Relaxed structures: Pm-3m SrMg(100) on Pmn21 Cu2CdSiS4(010)

8 cells of SrMg(100) on 3 of Cu2CdSiS4(010), with [012] along [101]; the film is strained by +5.0% and −3.5% in the plane and −0.6% along its normal. The learned potential PET-MAD placed the film on the substrate, for up to three pairs of terminations. DFT then relaxed up to 6 Å on each side of the interface, with the rest of the substrate held and the rest of the film rigid, and the same atoms of each slab alone.

The interface (24 Cd, 48 Cu, 24 Mg, 96 S, 24 Si and 24 Sr atoms), relaxed in r2SCAN+rVV10:
240
Lattice="6.2235 7.5793 0 -12.447 7.5793 0 0 0 50.4" pbc="T T F"
S 0.816 1.709 7.184
S -5.404 5.879 7.183
S 0.82 5.879 7.183
S -5.407 9.288 7.184
S 0.816 9.288 7.184
S -5.404 13.458 7.183
Cu -3.327 5.731 7.929
Cu 2.897 5.731 7.929
S -8.306 7.578 7.933
S -2.082 7.578 7.933
S 4.141 7.578 7.933
Cu -9.551 9.424 7.924
Cu -3.327 9.424 7.924
Cu 2.896 9.424 7.924
Cu -3.327 13.31 7.929
Si -12.382 7.583 8.204
Si -6.158 7.583 8.204
Si 0.065 7.583 8.204
Cd -6.107 3.796 8.438
Cd 0.116 3.796 8.438
Cd -6.108 11.375 8.438
S -2.46 3.788 8.593
S -8.683 11.368 8.593
S -2.46 11.368 8.593
S -11.865 7.584 10.311
Cd -9.312 7.58 10.342
S -5.641 7.584 10.311
Cd -3.089 7.58 10.342
S 0.582 7.584 10.311
Cd 3.135 7.58 10.342
Si -3.068 3.791 10.649
Si -9.292 11.37 10.649
Si -3.068 11.37 10.649
S -5.199 3.792 10.819
S 1.025 3.792 10.819
S -5.199 11.371 10.819
Cu 0.011 1.86 11.5
Cu -6.214 5.728 11.498
Cu 0.01 5.728 11.498
Cu -6.212 9.439 11.5
Cu 0.011 9.439 11.5
Cu -6.214 13.307 11.498
S -2.263 2.068 11.63
S -8.487 5.515 11.628
S -2.263 5.515 11.628
S 3.96 5.515 11.628
S -8.486 9.648 11.63
S -2.263 9.648 11.63
S 0.84 1.698 13.65
S -5.383 5.881 13.65
S 0.84 5.881 13.65
S -5.383 9.278 13.65
S 0.84 9.278 13.65
S -5.383 13.46 13.65
Cu -3.114 1.911 13.76
Cu -3.114 5.668 13.76
Cu 3.109 5.668 13.76
Cu -9.338 9.49 13.76
Cu -3.114 9.49 13.76
Cu -3.114 13.248 13.76
S -8.314 7.579 14.491
S -2.09 7.579 14.491
S 4.133 7.579 14.491
Si -12.405 7.579 14.676
Si -6.181 7.579 14.676
Si 0.042 7.579 14.676
Cd -6.205 3.79 14.864
S -2.517 3.79 14.935
Cd 0.019 3.79 14.864
S -8.74 11.369 14.935
Cd -6.205 11.369 14.864
S -2.517 11.369 14.935
S -11.852 7.579 16.745
S -5.629 7.579 16.745
S 0.595 7.579 16.745
Cd -9.317 7.579 16.815
Cd -3.093 7.579 16.815
Cd 3.13 7.579 16.815
Si -3.07 3.79 17.004
Si -9.293 11.369 17.004
Si -3.07 11.369 17.004
S -5.202 3.79 17.189
S 1.022 3.79 17.189
S -5.202 11.369 17.189
Cu -0.003 1.879 17.92
Cu -6.226 5.7 17.92
Cu -0.003 5.7 17.92
Cu -6.226 9.458 17.92
Cu -0.003 9.458 17.92
Cu -6.226 13.28 17.92
S -2.271 2.091 18.029
S -8.495 5.488 18.029
S -2.271 5.488 18.029
S 3.952 5.488 18.029
S -8.495 9.67 18.029
S -2.271 9.67 18.029
S 0.84 1.698 20.066
S -5.383 5.881 20.066
S 0.84 5.881 20.066
S -5.383 9.278 20.066
S 0.84 9.278 20.066
S -5.383 13.46 20.066
Cu -3.114 1.911 20.175
Cu -3.114 5.668 20.175
Cu 3.109 5.668 20.175
Cu -9.338 9.49 20.175
Cu -3.114 9.49 20.175
Cu -3.114 13.248 20.175
S -8.314 7.579 20.906
S -2.09 7.579 20.906
S 4.133 7.579 20.906
Si -12.405 7.579 21.091
Si -6.181 7.579 21.091
Si 0.042 7.579 21.091
Cd -6.205 3.79 21.279
S -2.517 3.79 21.35
Cd 0.019 3.79 21.279
S -8.74 11.369 21.35
Cd -6.205 11.369 21.279
S -2.517 11.369 21.35
S -11.852 7.579 23.16
Cd -9.317 7.579 23.23
S -5.629 7.579 23.16
Cd -3.093 7.579 23.23
S 0.595 7.579 23.16
Cd 3.13 7.579 23.23
Si -3.07 3.79 23.419
Si -9.293 11.369 23.419
Si -3.07 11.369 23.419
S -5.202 3.79 23.604
S 1.022 3.79 23.604
S -5.202 11.369 23.604
Cu -0.003 1.879 24.335
Cu -6.226 5.7 24.335
Cu -0.003 5.7 24.335
Cu -6.226 9.458 24.335
Cu -0.003 9.458 24.335
Cu -6.226 13.28 24.335
S -2.271 2.091 24.444
S -8.495 5.488 24.444
S -2.271 5.488 24.444
S 3.952 5.488 24.444
S -8.495 9.67 24.444
S -2.271 9.67 24.444
S -5.322 13.448 26.395
S 0.895 1.685 26.467
Cu -3.165 1.937 26.548
S 0.846 5.845 26.47
S -5.467 5.865 26.542
S -5.444 9.258 26.532
S 0.819 9.336 26.479
Cu 3.094 5.635 26.575
Cu -9.266 5.723 26.644
Cu -3.198 5.704 26.56
Cu -9.267 9.469 26.641
Cu -3.177 9.502 26.573
S -2.025 7.588 27.105
S 4.119 7.596 27.087
Si -6.197 15.115 27.424
Si 0.089 7.59 27.46
S -2.484 3.808 27.616
S -8.421 7.601 27.642
Si -6.301 7.567 27.578
Cd 0.081 3.699 27.697
S -2.441 11.312 27.733
Cd -6.096 11.452 27.724
S -8.65 11.47 27.838
Cd -6.133 3.789 27.93
Cd -3.212 7.428 29.254
Cd 3.292 7.762 29.426
S -5.888 14.841 29.445
S 0.707 7.68 29.506
Si -2.896 3.828 29.691
S -5.67 7.435 29.662
Cu 0.108 5.539 29.8
Si -2.862 11.155 29.829
Si 3.352 4.084 29.926
Cu -6.102 9.553 30.074
S -4.971 11.457 30.063
S 1.225 3.675 30.183
S -4.94 3.757 30.229
Cd -9.537 7.636 30.314
S -2.012 5.58 30.565
Cu 0.383 1.577 30.711
S -1.937 2.213 30.691
S -2.333 9.293 30.715
S -7.968 5.004 30.865
S -8.022 10.223 31.035
S 3.614 5.871 31.118
Cu -5.698 5.535 31.872
Cu 1.996 9.355 32.077
Cu -11.192 7.575 32.404
Sr -6.323 12.282 32.604
Sr 0.882 6.445 32.672
Sr -4.475 8.404 32.714
Sr -0.739 10.466 32.847
Sr -3.022 4.439 33.074
Sr -10.157 10.21 33.053
Sr -8.43 6.596 33.184
Sr 4.653 8.275 33.174
Mg -5.622 5.726 34.771
Mg 1.799 9.133 34.828
Mg -11.316 7.25 35.009
Mg -1.846 7.394 35.029
Mg -7.183 9.5 35.108
Mg -3.64 11.238 35.069
Mg -0.296 3.778 35.198
Mg 3.475 5.468 35.239
Sr -0.765 10.34 37.039
Sr -3.132 4.568 37.129
Sr -8.471 6.512 37.121
Sr -4.585 8.373 37.089
Sr 0.797 6.509 37.151
Sr 4.651 8.415 37.151
Sr -10.077 10.208 37.163
Sr -6.221 12.207 37.195
Mg -0.37 3.652 39.213
Mg -5.816 5.547 39.213
Mg 3.52 5.547 39.213
Mg -11.261 7.442 39.213
Mg -1.926 7.442 39.213
Mg -7.372 9.336 39.213
Mg 1.964 9.336 39.213
Mg -3.482 11.231 39.213
Sr -3.099 4.594 41.298
Sr -8.544 6.489 41.298
Sr 0.791 6.489 41.298
Sr -4.655 8.384 41.298
Sr 4.681 8.384 41.298
Sr -10.1 10.279 41.298
Sr -0.765 10.279 41.298
Sr -6.21 12.173 41.298
Mg -0.377 3.646 43.324
Mg -5.822 5.541 43.324
Mg 3.513 5.541 43.324
Mg -11.268 7.435 43.324
Mg -1.933 7.435 43.324
Mg -7.378 9.33 43.324
Mg 1.957 9.33 43.324
Mg -3.488 11.225 43.324

The strained slab of Pm-3m SrMg(100) alone (24 Mg and 24 Sr atoms), relaxed in r2SCAN+rVV10:
48
Lattice="6.2235 7.5793 0 -12.447 7.5793 0 0 0 24" pbc="T T F"
Sr -3.093 4.607 6.848
Sr -8.527 6.492 6.847
Sr -10.074 10.286 6.849
Sr 0.812 6.497 6.857
Sr -4.648 8.395 6.854
Sr 4.701 8.392 6.853
Sr -0.753 10.284 6.851
Sr -6.193 12.185 6.855
Mg -0.357 3.66 8.92
Mg 3.537 5.547 8.927
Mg -5.801 5.551 8.926
Mg -11.24 7.446 8.926
Mg -1.917 7.438 8.919
Mg -7.363 9.332 8.934
Mg 1.98 9.349 8.923
Mg -3.466 11.239 8.926
Sr -3.077 4.603 10.98
Sr -8.528 6.491 10.985
Sr 0.809 6.502 10.977
Sr -4.635 8.393 10.981
Sr 4.7 8.391 10.977
Sr -10.086 10.288 10.979
Sr -0.746 10.283 10.978
Sr -6.192 12.181 10.98
Mg -0.356 3.654 13.042
Mg -5.802 5.549 13.042
Mg 3.533 5.549 13.042
Mg -11.247 7.444 13.042
Mg -1.912 7.444 13.042
Mg -7.358 9.338 13.042
Mg 1.977 9.338 13.042
Mg -3.468 11.233 13.042
Sr -3.085 4.596 15.127
Sr -8.53 6.491 15.127
Sr 0.805 6.491 15.127
Sr -4.641 8.386 15.127
Sr 4.694 8.386 15.127
Sr -10.086 10.281 15.127
Sr -0.751 10.281 15.127
Sr -6.197 12.175 15.127
Mg -0.363 3.648 17.153
Mg -5.809 5.543 17.153
Mg 3.527 5.543 17.153
Mg -11.254 7.437 17.153
Mg -1.919 7.437 17.153
Mg -7.364 9.332 17.153
Mg 1.971 9.332 17.153
Mg -3.475 11.227 17.153

The interface (24 Cd, 48 Cu, 24 Mg, 96 S, 24 Si and 24 Sr atoms), relaxed in r2SCAN+rVV10:
240
Lattice="6.2235 7.5793 0 -12.447 7.5793 0 0 0 50.4" pbc="T T F"
S 0.816 1.709 7.357
S -5.404 5.879 7.355
S 0.82 5.879 7.355
S -5.407 9.288 7.357
S 0.816 9.288 7.357
S -5.404 13.458 7.355
Cu -3.327 5.731 8.102
Cu 2.897 5.731 8.102
S -8.306 7.578 8.106
S -2.082 7.578 8.106
S 4.141 7.578 8.106
Cu -9.551 9.424 8.097
Cu -3.327 9.424 8.097
Cu 2.896 9.424 8.097
Cu -3.327 13.31 8.102
Si -12.382 7.583 8.376
Si -6.158 7.583 8.376
Si 0.065 7.583 8.376
Cd -6.107 3.796 8.61
Cd 0.116 3.796 8.61
Cd -6.108 11.375 8.61
S -2.46 3.788 8.766
S -8.683 11.368 8.766
S -2.46 11.368 8.766
S -11.865 7.584 10.484
Cd -9.312 7.58 10.515
S -5.641 7.584 10.484
Cd -3.089 7.58 10.515
S 0.582 7.584 10.484
Cd 3.135 7.58 10.515
Si -3.068 3.791 10.822
Si -9.292 11.37 10.822
Si -3.068 11.37 10.822
S -5.199 3.792 10.992
S 1.025 3.792 10.992
S -5.199 11.371 10.992
Cu 0.011 1.86 11.673
Cu -6.214 5.728 11.671
Cu 0.01 5.728 11.671
Cu -6.212 9.439 11.673
Cu 0.011 9.439 11.673
Cu -6.214 13.307 11.671
S -2.263 2.068 11.803
S -8.487 5.515 11.801
S -2.263 5.515 11.801
S 3.96 5.515 11.801
S -8.486 9.648 11.803
S -2.263 9.648 11.803
S 0.84 1.698 13.823
S -5.383 5.881 13.823
S 0.84 5.881 13.823
S -5.383 9.278 13.823
S 0.84 9.278 13.823
S -5.383 13.46 13.823
Cu -3.114 1.911 13.933
Cu -3.114 5.668 13.933
Cu 3.109 5.668 13.933
Cu -9.338 9.49 13.933
Cu -3.114 9.49 13.933
Cu -3.114 13.248 13.933
S -8.314 7.579 14.664
S -2.09 7.579 14.664
S 4.133 7.579 14.664
Si -12.405 7.579 14.849
Si -6.181 7.579 14.849
Si 0.042 7.579 14.849
Cd -6.205 3.79 15.037
Cd 0.019 3.79 15.037
Cd -6.205 11.369 15.037
S -2.517 3.79 15.108
S -8.74 11.369 15.108
S -2.517 11.369 15.108
S -11.852 7.579 16.917
S -5.629 7.579 16.917
S 0.595 7.579 16.917
Cd -9.317 7.579 16.988
Cd -3.093 7.579 16.988
Cd 3.13 7.579 16.988
Si -3.07 3.79 17.177
Si -9.293 11.369 17.177
Si -3.07 11.369 17.177
S -5.202 3.79 17.362
S 1.022 3.79 17.362
S -5.202 11.369 17.362
Cu -0.003 1.879 18.093
Cu -6.226 5.7 18.093
Cu -0.003 5.7 18.093
Cu -6.226 9.458 18.093
Cu -0.003 9.458 18.093
Cu -6.226 13.28 18.093
S -2.271 2.091 18.202
S -8.495 5.488 18.202
S -2.271 5.488 18.202
S 3.952 5.488 18.202
S -8.495 9.67 18.202
S -2.271 9.67 18.202
S 0.84 1.698 20.238
S -5.383 5.881 20.238
S 0.84 5.881 20.238
S -5.383 9.278 20.238
S 0.84 9.278 20.238
S -5.383 13.46 20.238
Cu -3.114 1.911 20.348
Cu -3.114 5.668 20.348
Cu 3.109 5.668 20.348
Cu -9.338 9.49 20.348
Cu -3.114 9.49 20.348
Cu -3.114 13.248 20.348
S -8.314 7.579 21.078
S -2.09 7.579 21.078
S 4.133 7.579 21.078
Si -12.405 7.579 21.264
Si -6.181 7.579 21.264
Si 0.042 7.579 21.264
Cd -6.205 3.79 21.452
S -2.517 3.79 21.523
Cd 0.019 3.79 21.452
S -8.74 11.369 21.523
Cd -6.205 11.369 21.452
S -2.517 11.369 21.523
S -11.852 7.579 23.332
S -5.629 7.579 23.332
S 0.595 7.579 23.332
Cd -9.317 7.579 23.403
Cd -3.093 7.579 23.403
Cd 3.13 7.579 23.403
Si -3.07 3.79 23.591
Si -9.293 11.369 23.591
Si -3.07 11.369 23.591
S -5.202 3.79 23.777
S 1.022 3.79 23.777
S -5.202 11.369 23.777
Cu -0.003 1.879 24.508
Cu -6.226 5.7 24.508
Cu -0.003 5.7 24.508
Cu -6.226 9.458 24.508
Cu -0.003 9.458 24.508
Cu -6.226 13.28 24.508
S -2.271 2.091 24.617
S -8.495 5.488 24.617
S -2.271 5.488 24.617
S 3.952 5.488 24.617
S -8.495 9.67 24.617
S -2.271 9.67 24.617
S 0.855 1.738 26.625
S 0.874 5.888 26.586
S 0.845 9.328 26.642
Cu 3.125 5.691 26.742
S -5.441 5.839 26.664
S -5.418 9.247 26.695
Cu 3.102 9.46 26.737
S -5.382 13.45 26.659
Cu -3.159 5.663 26.767
Cu -9.331 5.755 26.766
Cu -9.312 9.423 26.785
Cu -3.14 9.597 26.782
S -2.039 7.626 27.222
S 4.165 7.586 27.457
Si 0.065 7.585 27.604
Si -6.284 7.536 27.691
Si -12.369 7.615 27.654
Cd 0.019 3.833 27.83
S -8.397 7.579 27.772
S -2.534 3.749 27.894
S -8.755 11.402 27.898
Cd -6.22 11.357 27.885
Cd 0.026 11.343 27.972
S -2.508 11.425 28.03
Cd -3.158 7.036 29.363
S 0.561 7.406 29.648
S -5.608 7.407 29.748
Cd 3.03 7.639 29.699
S -11.627 7.709 29.663
Si 3.136 4.006 29.948
Si -3.017 3.691 29.981
Si -3.039 11.047 30.075
S 1.004 4.051 30.17
S -5.173 11.235 30.245
S -5.145 3.58 30.357
Cu -6.106 13.269 30.432
Cd -8.89 7.28 30.563
Cu -6.385 5.515 30.734
S -2.402 9.117 30.685
Cu 0.201 2.005 30.947
S -2.115 5.352 30.895
S 4.111 5.68 30.941
S -2.18 1.998 31.021
S -8.605 9.963 31.049
Cu 0.146 9.062 31.125
S -2.062 12.182 31.623
Cu -6.541 7.78 31.864
Cu 0.082 4.66 32.321
Mg -11.435 7.312 32.352
Mg -4.071 8.512 32.653
Sr -6.648 11.067 32.808
Mg 2.045 2.856 32.874
Mg -1.367 10.023 32.957
Mg 0.163 7.336 33.138
Mg -0.909 2.343 33.351
Sr -4.25 2.635 33.398
Mg -2.32 5.62 33.397
Mg -8.53 8.037 33.559
Sr 3.68 6.483 33.932
Sr -5.834 6.226 34.471
Sr -3.422 12.242 34.608
Sr 0.355 4.727 35.407
Sr -11.435 8.13 35.43
Sr -2.475 8.187 35.602
Mg -8.867 10.594 35.76
Mg -5.759 9.513 35.952
Mg -2.034 1.767 36.339
Mg 1.14 8.068 36.28
Mg -3.251 4.67 36.395
Mg -0.413 10.959 36.481
Mg -6.455 12.595 36.583
Mg -8.312 7.387 36.715
Sr -0.348 4.382 38.988
Sr -5.794 6.277 38.988
Sr 3.541 6.277 38.988
Sr -11.24 8.172 38.988
Sr -1.904 8.172 38.988
Sr -7.35 10.067 38.988
Sr 1.985 10.067 38.988
Sr -3.46 11.961 38.988
Mg -1.518 1.535 41.049
Mg 2.372 3.43 41.049
Mg -3.074 5.324 41.049
Mg -8.52 7.219 41.049
Mg 0.816 7.219 41.049
Mg -4.63 9.114 41.049
Mg -0.74 11.009 41.049
Mg -6.186 12.904 41.049
Sr -0.354 4.378 43.123
Sr -5.799 6.272 43.123
Sr 3.536 6.272 43.123
Sr -11.245 8.167 43.123
Sr -1.91 8.167 43.123
Sr -7.355 10.062 43.123
Sr 1.98 10.062 43.123
Sr -3.465 11.957 43.123

The strained slab of Pm-3m SrMg(100) alone (24 Mg and 24 Sr atoms), relaxed in r2SCAN+rVV10:
48
Lattice="6.2235 7.5793 0 -12.447 7.5793 0 0 0 24" pbc="T T F"
Mg -0.98 1.425 6.774
Mg 1.995 2.833 6.767
Mg -2.777 5.865 6.782
Mg -9.139 7.29 6.772
Mg 0.184 7.317 6.764
Mg -4.08 9.014 6.771
Mg -1.116 10.456 6.78
Mg -5.886 13.446 6.779
Sr -5.909 6.229 8.591
Sr 3.422 6.229 8.588
Sr -7.318 10.08 8.587
Sr 2.018 10.081 8.591
Sr -0.382 4.367 8.95
Sr -3.501 11.945 8.96
Sr -11.28 8.152 9.197
Sr -1.943 8.157 9.197
Mg -1.703 1.473 10.945
Mg 2.478 3.504 10.925
Mg -3.25 5.224 10.92
Mg -8.404 7.264 10.948
Mg 0.928 7.26 10.95
Mg -4.819 9.048 10.945
Mg -0.634 11.085 10.925
Mg -6.369 12.801 10.922
Sr -0.386 4.365 13.032
Sr -5.832 6.259 13.032
Sr 3.504 6.259 13.032
Sr -11.277 8.154 13.032
Sr -1.942 8.154 13.032
Sr -7.387 10.049 13.032
Sr 1.948 10.049 13.032
Sr -3.498 11.944 13.032
Mg -1.556 1.517 15.094
Mg 2.334 3.412 15.094
Mg -3.111 5.307 15.094
Mg -8.557 7.202 15.094
Mg 0.778 7.202 15.094
Mg -4.667 9.097 15.094
Mg -0.778 10.991 15.094
Mg -6.223 12.886 15.094
Sr -0.391 4.36 17.167
Sr -5.837 6.255 17.167
Sr 3.498 6.255 17.167
Sr -11.282 8.15 17.167
Sr -1.947 8.15 17.167
Sr -7.393 10.044 17.167
Sr 1.943 10.044 17.167
Sr -3.503 11.939 17.167
